Relaxed surfaces of C9Be19B2 (R3m)

Miller indices refer to the conventional cell with roughly a = 3.0 Å, c = 75.0 Å. A slab's termination, or an adsorbate's site, needn't be the most stable one. Unless it was free, the lattice is the bulk crystal's, which may come from another functional.

A (0001) slab (2 B, 19 Be and 9 C atoms), relaxed in r2SCAN with the first 18 atoms held:
30
Lattice="3.05 0 0 -1.525 2.6414 0 0 0 37.1542" pbc="T T F"
Be 1.525 0.88 11.73
C 0 0 12.356
Be 0 1.761 12.976
Be 0 0 14.225
C 0 1.761 14.852
Be 1.525 0.88 15.473
Be 0 1.761 16.721
C 1.525 0.88 17.348
Be 0 0 17.969
Be 1.525 0.88 19.217
C 0 0 19.844
Be 0 1.761 20.465
Be 0 0 21.713
C 0 1.761 22.34
Be 1.525 0.88 22.961
Be 0 1.761 24.21
C 1.525 0.88 24.837
Be 0 0 25.456
B 0 0 6.973
B 0 1.761 7.094
Be 1.525 0.88 7.899
Be 0 1.761 9.266
C 1.525 0.88 9.847
Be 0 0 10.48
Be 1.525 0.88 26.709
C 0 0 27.333
Be 0 1.761 27.946
Be 0 0 29.231
C 0 1.761 29.861
Be 1.525 0.88 30.333
